Relaxed structures from a DFT study of O on As's site at the As core of the 90° Shockley partial in GaAs (F-43m)

They can include metastable forms and reference structures, such as a clean host or a free molecule. Learned potentials proposed many of the starting structures, and made any amorphous part.

The defect in the dipole's cell (As287Ga288O, charge -3), relaxed in r2SCAN:
576
Lattice="19.6274 -19.6999 0.0151 21.968 19.6999 -0.0305 0 0 16.0337" pbc="T T T"
As 20.437 -16.824 0.022
Ga 22.725 -15.994 0.019
As 15.689 -13.526 0.016
As 22.627 -13.535 0.013
Ga 18.004 -12.706 0.016
Ga 24.908 -12.668 0.004
As 10.981 -10.265 0.021
As 17.968 -10.245 0.013
As 24.88 -10.226 0.003
Ga 20.286 -9.429 0.011
As 20.316 -6.971 0.01
As 27.2 -6.968 -0.002
Ga 8.592 -6.125 0.021
Ga 15.695 -6.137 0.005
Ga 22.634 -6.147 0.007
Ga 29.505 -6.147 0.007
As 8.499 -3.665 0.023
As 15.822 -3.68 0.001
As 22.751 -3.691 0.005
As 29.521 -3.7 0.004
As 36.207 -3.742 0.012
Ga 3.81 -2.872 0.021
Ga 18.183 -2.862 0.009
Ga 25.077 -2.861 0.007
As 18.531 -0.417 0.01
Ga 27.985 0.321 0.043
Ga 1.122 0.415 0.035
Ga 20.863 0.418 0.007
As 28.229 2.795 -0.014
As 21.149 2.87 0.004
As 35.48 2.852 0.001
As 14.359 3.012 -0.005
Ga 23.494 3.689 0.011
Ga 37.775 3.715 -0.01
Ga 16.641 3.768 0.004
As 30.622 6.061 0.016
As 16.707 6.205 0.004
As 23.591 6.151 0.003
Ga 32.948 6.938 0.002
Ga 19.005 7.003 -0.001
Ga 25.93 6.95 0.01
As 12.127 9.438 -0.013
As 25.951 9.418 0.001
As 19.019 9.451 -0.001
Ga 14.422 10.241 0.007
Ga 28.28 10.235 0.008
Ga 21.32 10.268 -0.005
As 14.392 12.678 0.029
As 21.277 12.723 -0.008
As 28.247 12.707 -0.004
Ga 16.671 13.516 -0.003
Ga 23.582 13.539 -0.009
As 23.474 15.995 -0.014
Ga 18.838 16.814 -0.015
Ga 31.763 -2.709 0.082
O 31.965 -0.762 0.097
As 3.462 -0.418 0.088
Ga 7.911 0.4 0.065
Ga 30.646 3.56 0.058
Ga 13.88 0.63 0.277
Ga 11.639 0.619 1.311
Ga 12.17 -6.054 1.948
As 12.232 -3.569 1.857
As 34.779 -0.45 1.94
Ga 32.319 0.065 1.882
As 10.97 2.943 1.901
Ga 8.708 7.038 1.947
As 16.986 -16.813 2.027
Ga 19.284 -15.987 2.028
As 19.172 -13.532 2.02
As 26.051 -13.494 1.993
Ga 14.49 -12.728 2.023
Ga 21.475 -12.713 2.016
As 21.436 -10.258 2.012
As 14.474 -10.249 2.013
As 28.31 -10.23 1.989
Ga 9.816 -9.407 2.031
Ga 16.803 -9.422 2.02
Ga 23.737 -9.427 2.011
Ga 30.614 -9.445 1.998
As 16.837 -6.955 2.024
As 23.76 -6.982 2.009
As 30.593 -7.016 2.007
As 9.824 -6.909 2.019
Ga 26.064 -6.163 2.004
Ga 32.86 -6.158 2.016
Ga 19.174 -6.143 2.018
As 5.024 -3.679 2.034
As 19.3 -3.684 2.024
As 26.145 -3.727 2.007
Ga 21.644 -2.854 2.013
Ga 28.431 -2.874 2.025
Ga 35.074 -2.886 2.013
Ga 14.675 -2.805 1.984
As 29.059 -0.539 2.026
As 21.991 -0.41 2.004
Ga 17.493 0.419 2.036
Ga 24.378 0.396 1.977
Ga 39.293 0.431 1.994
As 31.902 2.62 1.968
As 4.243 2.875 2.009
As 17.717 2.879 2.006
As 24.665 2.853 1.996
Ga 27.063 3.618 2.011
Ga 34.196 3.607 1.994
Ga 20.026 3.701 2.009
Ga 6.495 3.764 1.967
Ga 13.212 3.836 1.972
As 27.106 6.103 2.001
As 34.141 6.098 1.997
As 20.129 6.16 2.003
As 13.269 6.255 2
Ga 29.462 6.894 2.032
Ga 15.571 7.015 2.007
Ga 22.445 6.98 2.005
As 22.473 9.442 2.001
As 29.47 9.397 2.008
As 15.571 9.453 2.012
Ga 17.865 10.262 2.002
Ga 24.792 10.259 2.002
As 17.823 12.707 2
As 24.76 12.724 1.999
Ga 20.109 13.536 1.996
Ga 27.08 13.556 2.003
As 20.001 15.987 1.99
Ga 22.281 16.817 1.988
As 21.98 19.276 1.997
As 32.81 -3.712 2.061
Ga 7.342 -2.795 2.071
As 15.202 -0.394 2.063
Ga 4.655 0.424 2.078
As 7.038 -0.338 2.211
As 11.749 -0.358 3.637
Ga 11.184 -2.75 3.917
Ga 35.845 0.414 3.947
Ga 9.859 3.817 3.93
As 9.848 6.249 3.943
As 20.442 -16.823 4.033
Ga 22.731 -15.993 4.032
As 15.69 -13.533 4.025
As 22.622 -13.541 4.021
Ga 18.004 -12.712 4.025
Ga 24.911 -12.71 4.013
As 10.98 -10.281 4.027
As 17.973 -10.252 4.019
As 24.868 -10.265 4.012
Ga 13.297 -9.396 4.009
Ga 20.289 -9.433 4.017
Ga 27.162 -9.448 4
As 20.324 -6.977 4.016
As 27.158 -7.021 4.009
As 13.315 -6.903 3.988
Ga 29.454 -6.239 4.019
Ga 15.67 -6.108 4.026
Ga 22.639 -6.145 4.013
Ga 8.669 -6.013 4.03
As 29.453 -3.841 4.018
As 22.759 -3.694 4.013
As 36.216 -3.731 4.009
As 15.766 -3.64 4.035
As 8.695 -3.501 4.037
Ga 3.782 -2.884 4.027
Ga 25.082 -2.865 4.015
Ga 18.149 -2.844 4.022
As 31.302 -0.516 4.048
As 3.451 -0.425 4.03
As 25.448 -0.435 3.996
As 38.189 -0.412 3.988
Ga 27.853 0.267 4.005
Ga 1.132 0.419 4.017
Ga 14.048 0.403 4.05
Ga 20.866 0.417 4.025
As 28.209 2.748 4.009
As 14.285 2.88 3.958
As 21.162 2.871 4.006
As 35.446 2.861 4.005
As 7.577 3.005 3.996
Ga 30.663 3.401 4.017
Ga 16.581 3.698 4.002
Ga 23.51 3.684 3.998
Ga 37.754 3.706 4
As 30.638 5.967 4.009
As 16.679 6.156 4.006
As 23.605 6.152 4
Ga 32.939 6.915 4.001
Ga 12.137 7.048 3.999
Ga 18.983 6.973 4.005
Ga 25.945 6.96 3.997
As 19.005 9.426 4.002
As 25.974 9.438 3.999
As 12.124 9.476 3.999
Ga 14.419 10.279 4.004
Ga 21.308 10.253 4.004
Ga 28.31 10.272 4.004
As 14.381 12.718 4.006
As 21.266 12.709 4.001
As 28.307 12.765 4
Ga 16.668 13.528 3.999
Ga 23.569 13.528 4
As 23.453 15.984 3.996
Ga 18.843 16.83 3.992
Ga 31.677 -2.906 4.082
As 18.51 -0.4 4.079
Ga 8.071 0.614 4.299
Ga 10.31 0.607 5.335
As 10.944 2.933 5.909
As 16.969 -16.822 6.04
Ga 19.272 -15.996 6.039
As 19.166 -13.538 6.032
As 26.046 -13.498 6.03
Ga 14.493 -12.719 6.024
Ga 21.471 -12.718 6.028
As 21.432 -10.261 6.024
As 14.476 -10.245 6.011
As 28.308 -10.245 6.001
Ga 9.815 -9.415 6.026
Ga 16.805 -9.428 6.02
Ga 23.733 -9.429 6.014
Ga 30.608 -9.448 6.022
As 16.842 -6.966 6.015
As 23.756 -6.982 6.019
As 30.596 -7.026 6.024
As 9.822 -6.916 6.031
Ga 19.175 -6.151 6.017
Ga 26.061 -6.163 6.014
Ga 32.877 -6.201 6.043
Ga 12.165 -6.058 6.011
As 4.998 -3.711 6.022
As 19.3 -3.695 6.013
As 26.153 -3.727 6.024
As 12.219 -3.568 6.009
Ga 21.64 -2.864 6.011
Ga 28.441 -2.859 6.007
Ga 35.068 -2.899 6.003
Ga 7.301 -2.817 6.02
As 28.985 -0.508 6.02
As 34.83 -0.452 5.96
As 21.978 -0.42 6.013
Ga 24.315 0.409 5.98
Ga 39.298 0.423 5.997
As 4.236 2.876 6.025
As 17.695 2.876 6.013
As 24.649 2.86 6.001
Ga 27.036 3.647 5.982
Ga 34.212 3.639 6.025
Ga 13.234 3.731 5.97
Ga 20.02 3.689 6.005
Ga 6.499 3.761 6.026
As 27.096 6.121 6
As 34.148 6.119 6.009
As 13.256 6.182 5.985
As 20.125 6.151 6.008
Ga 29.457 6.887 5.992
Ga 8.71 7.019 5.965
Ga 15.549 6.998 6.003
Ga 22.444 6.968 6.003
As 15.557 9.445 6.006
As 22.469 9.43 6.005
As 29.469 9.391 6.001
Ga 17.859 10.248 6.003
Ga 24.789 10.243 6.002
As 17.819 12.692 5.997
As 24.75 12.706 6.002
Ga 20.105 13.534 6.003
Ga 27.068 13.53 5.999
As 20 15.988 5.999
Ga 22.283 16.821 6.004
As 22.012 19.285 6.008
As 32.828 -3.777 6.059
Ga 14.629 -2.777 6.061
As 6.752 -0.404 6.103
Ga 32.433 0.262 6.108
Ga 4.471 0.411 6.07
Ga 17.316 0.428 6.075
As 31.906 2.726 6.088
As 14.921 -0.325 6.201
As 10.201 -0.386 7.642
Ga 10.807 -2.777 7.917
Ga 27.718 0.338 7.876
Ga 9.875 3.78 7.929
As 20.436 -16.828 8.045
Ga 22.723 -15.997 8.04
As 15.674 -13.539 8.035
As 22.624 -13.539 8.032
Ga 17.992 -12.715 8.036
Ga 24.904 -12.674 8.022
As 10.973 -10.276 8.037
As 17.96 -10.254 8.031
As 24.874 -10.234 8.02
Ga 13.302 -9.429 8.018
Ga 20.279 -9.435 8.027
Ga 27.177 -9.426 8.005
As 13.343 -6.951 7.994
As 20.308 -6.978 8.028
As 27.19 -6.987 8.015
Ga 22.624 -6.152 8.022
Ga 29.494 -6.188 8.027
Ga 8.592 -6.128 8.036
Ga 15.69 -6.142 8.021
As 29.531 -3.753 8.016
As 36.206 -3.774 7.998
As 8.499 -3.667 8.039
As 15.816 -3.683 8.016
As 22.733 -3.699 8.026
Ga 3.809 -2.876 8.042
Ga 18.176 -2.865 8.02
Ga 25.052 -2.867 8.008
As 18.523 -0.42 8.018
As 25.356 -0.426 8.01
As 38.221 -0.434 8.01
Ga 20.85 0.42 8
Ga 35.902 0.367 7.953
As 28.15 2.796 8.002
As 35.438 2.814 8.024
As 7.634 2.881 8.005
As 21.15 2.87 8.012
As 14.36 3.013 8.008
Ga 30.568 3.538 8.036
Ga 23.496 3.688 8.003
Ga 37.74 3.699 8.019
Ga 16.641 3.773 8.015
As 30.602 6.045 8.02
As 23.594 6.149 8.01
As 9.842 6.214 7.962
As 16.704 6.213 8.013
Ga 25.933 6.949 8.007
Ga 32.93 6.922 8.009
Ga 12.139 6.999 7.989
Ga 19.005 7.003 8.012
As 12.129 9.426 7.994
As 25.952 9.416 8.01
As 19.015 9.45 8.012
Ga 14.42 10.244 8.018
Ga 28.287 10.217 8.011
Ga 21.318 10.264 8.01
As 14.382 12.679 8.036
As 21.273 12.719 8.009
As 28.25 12.694 8.007
Ga 16.669 13.491 8.001
Ga 23.579 13.535 8.009
As 23.472 15.991 8.007
Ga 18.831 16.804 8.005
Ga 31.829 -2.989 8.143
As 3.462 -0.421 8.117
Ga 1.123 0.412 8.075
Ga 7.911 0.398 8.082
Ga 13.884 0.629 8.29
As 32.353 -0.61 8.536
Ga 11.643 0.617 9.325
As 34.632 -0.59 9.808
As 12.231 -3.571 9.873
As 10.972 2.94 9.916
As 16.976 -16.825 10.045
Ga 19.278 -15.993 10.047
As 19.165 -13.538 10.037
As 26.047 -13.504 10.009
Ga 14.457 -12.761 10.038
Ga 21.47 -12.716 10.033
As 14.456 -10.273 10.031
As 21.432 -10.261 10.029
As 28.302 -10.253 10.004
Ga 30.612 -9.495 10.012
Ga 9.814 -9.411 10.045
Ga 16.788 -9.44 10.036
Ga 23.734 -9.429 10.027
As 30.596 -7.078 10.014
As 16.824 -6.969 10.041
As 23.756 -6.981 10.024
As 9.823 -6.912 10.036
Ga 19.16 -6.154 10.034
Ga 26.063 -6.166 10.015
Ga 12.168 -6.057 9.964
As 5.027 -3.685 10.049
As 19.279 -3.693 10.041
As 26.145 -3.717 10.012
Ga 35.079 -2.991 10.013
Ga 21.617 -2.861 10.026
Ga 28.456 -2.926 10.016
Ga 14.673 -2.806 10
As 28.689 -0.469 9.956
As 21.905 -0.41 10.035
Ga 24.245 0.423 9.999
Ga 39.253 0.416 10.034
As 4.245 2.869 10.026
As 17.718 2.881 10.019
As 24.628 2.866 10.019
Ga 34.139 3.539 10.02
Ga 20.029 3.7 10.022
Ga 27.016 3.653 10.011
Ga 6.495 3.756 9.983
Ga 13.214 3.833 9.988
As 27.088 6.124 10.022
As 34.093 6.051 10.013
As 20.13 6.159 10.018
As 13.27 6.252 10.016
Ga 29.449 6.891 10.041
Ga 8.704 7.02 9.964
Ga 15.571 7.014 10.022
Ga 22.448 6.977 10.017
As 22.473 9.438 10.016
As 29.467 9.393 10.026
As 15.567 9.452 10.029
Ga 17.863 10.258 10.02
Ga 24.793 10.253 10.016
As 17.817 12.702 10.018
As 24.761 12.718 10.014
Ga 20.105 13.528 10.015
Ga 27.082 13.548 10.016
As 19.994 15.98 10.01
Ga 22.275 16.812 10.009
As 21.954 19.27 10.031
Ga 32.878 -6.278 10.094
Ga 7.344 -2.798 10.087
As 15.204 -0.395 10.079
Ga 4.66 0.42 10.098
Ga 17.495 0.42 10.05
As 31.695 2.732 10.107
As 32.833 -3.861 10.165
As 7.042 -0.341 10.23
Ga 30.977 0.347 10.31
As 11.753 -0.359 11.654
Ga 11.185 -2.75 11.934
Ga 9.86 3.811 11.947
As 20.446 -16.828 12.044
Ga 22.734 -15.997 12.045
As 15.668 -13.556 12.038
As 22.619 -13.545 12.037
Ga 17.989 -12.727 12.039
Ga 24.908 -12.719 12.028
As 10.974 -10.284 12.045
As 17.962 -10.265 12.035
As 24.86 -10.275 12.027
Ga 27.154 -9.472 12.014
Ga 13.293 -9.402 12.027
Ga 20.28 -9.442 12.033
As 20.314 -6.985 12.031
As 27.142 -7.045 12.02
As 13.312 -6.908 12.005
Ga 29.452 -6.33 12.015
Ga 22.628 -6.152 12.027
Ga 15.666 -6.112 12.043
Ga 8.67 -6.013 12.046
As 29.429 -3.928 12.004
As 22.737 -3.7 12.023
As 36.211 -3.747 12.041
Ga 3.784 -2.887 12.042
Ga 25.055 -2.876 12.012
Ga 18.141 -2.846 12.043
As 3.451 -0.429 12.046
As 25.316 -0.425 12.013
As 38.054 -0.429 11.987
Ga 1.13 0.414 12.032
Ga 27.631 0.374 11.95
Ga 35.634 0.383 11.95
As 28.14 2.802 12.044
As 35.404 2.836 12.019
As 14.286 2.88 11.976
As 21.153 2.874 12.031
As 7.578 3 12.013
Ga 16.583 3.696 12.019
Ga 23.497 3.696 12.028
Ga 37.739 3.682 12.007
As 9.848 6.242 11.961
As 16.68 6.154 12.022
As 23.599 6.16 12.025
Ga 32.932 6.912 12.027
Ga 12.138 7.033 12.02
Ga 18.984 6.972 12.023
Ga 25.939 6.967 12.028
As 19.005 9.427 12.022
As 25.972 9.442 12.022
As 12.125 9.457 12.023
Ga 14.427 10.237 12.047
Ga 21.309 10.249 12.021
Ga 28.307 10.274 12.022
As 21.266 12.705 12.018
As 28.307 12.765 12.016
Ga 16.669 13.508 12.029
Ga 23.57 13.524 12.016
As 23.455 15.98 12.012
Ga 18.832 16.824 12.008
As 15.76 -3.643 12.054
As 8.697 -3.502 12.053
As 18.491 -0.4 12.109
Ga 14.052 0.403 12.068
Ga 20.836 0.423 12.07
Ga 30.578 3.52 12.139
As 30.602 6.034 12.081
As 14.396 12.667 12.081
Ga 31.647 -3.051 12.161
Ga 8.077 0.611 12.316
As 31.105 -0.666 12.645
Ga 10.313 0.606 13.352
As 28.86 -0.624 13.796
As 10.944 2.931 13.928
As 16.973 -16.824 14.04
Ga 19.278 -15.999 14.044
As 19.164 -13.541 14.045
As 26.046 -13.499 14.046
Ga 14.489 -12.731 14.042
Ga 21.469 -12.721 14.042
As 14.472 -10.253 14.027
As 21.428 -10.265 14.04
As 28.308 -10.247 14.019
Ga 30.609 -9.457 14.042
Ga 9.815 -9.409 14.048
Ga 16.802 -9.433 14.037
Ga 23.729 -9.437 14.03
As 16.84 -6.97 14.031
As 23.746 -6.991 14.032
As 30.591 -7.033 14.047
As 9.822 -6.912 14.048
Ga 19.174 -6.152 14.035
Ga 26.052 -6.19 14.027
Ga 12.166 -6.057 14.028
As 26.101 -3.751 14.023
As 5.001 -3.71 14.037
As 19.299 -3.696 14.031
As 12.219 -3.567 14.027
Ga 28.404 -3.021 13.99
Ga 21.639 -2.864 14.035
Ga 35.065 -2.925 14.043
Ga 7.304 -2.817 14.036
As 21.977 -0.419 14.05
Ga 39.25 0.417 13.982
As 4.238 2.876 14.039
As 17.693 2.876 14.034
As 24.633 2.869 14.039
Ga 13.234 3.729 13.991
Ga 20.017 3.691 14.032
Ga 6.5 3.761 14.042
As 27.089 6.127 14.039
As 34.137 6.104 14.029
As 13.257 6.179 14.01
As 20.123 6.152 14.029
Ga 8.71 7.017 13.982
Ga 15.555 6.981 14.028
Ga 22.441 6.971 14.029
As 15.569 9.422 14.041
As 22.469 9.432 14.026
As 29.461 9.419 14.034
Ga 17.862 10.249 14.027
Ga 24.788 10.246 14.026
As 17.823 12.697 14.029
As 24.751 12.707 14.02
Ga 20.108 13.536 14.02
Ga 27.068 13.532 14.015
As 20 15.992 14.013
Ga 22.284 16.824 14.015
As 21.983 19.284 14.004
Ga 32.869 -6.212 14.095
As 32.819 -3.768 14.148
Ga 14.628 -2.777 14.081
As 34.75 -0.479 14.056
As 6.756 -0.404 14.118
Ga 4.477 0.411 14.081
Ga 17.31 0.429 14.105
Ga 24.311 0.42 14.055
Ga 34.205 3.62 14.06
Ga 27.012 3.653 14.051
Ga 29.438 6.93 14.057
As 14.916 -0.324 14.224
As 31.902 2.665 14.163
Ga 32.414 0.177 14.507
As 10.201 -0.385 15.66
Ga 10.807 -2.776 15.936
Ga 9.874 3.784 15.947
Ga 13.309 -9.421 16.035
Ga 27.184 -9.41 16.022
As 13.348 -6.945 16.011
As 25.527 -0.433 15.984
As 38.219 -0.424 16.014
Ga 35.906 0.409 16.016
As 7.633 2.884 16.023
As 9.842 6.219 15.982
Ga 12.137 7.007 16.011
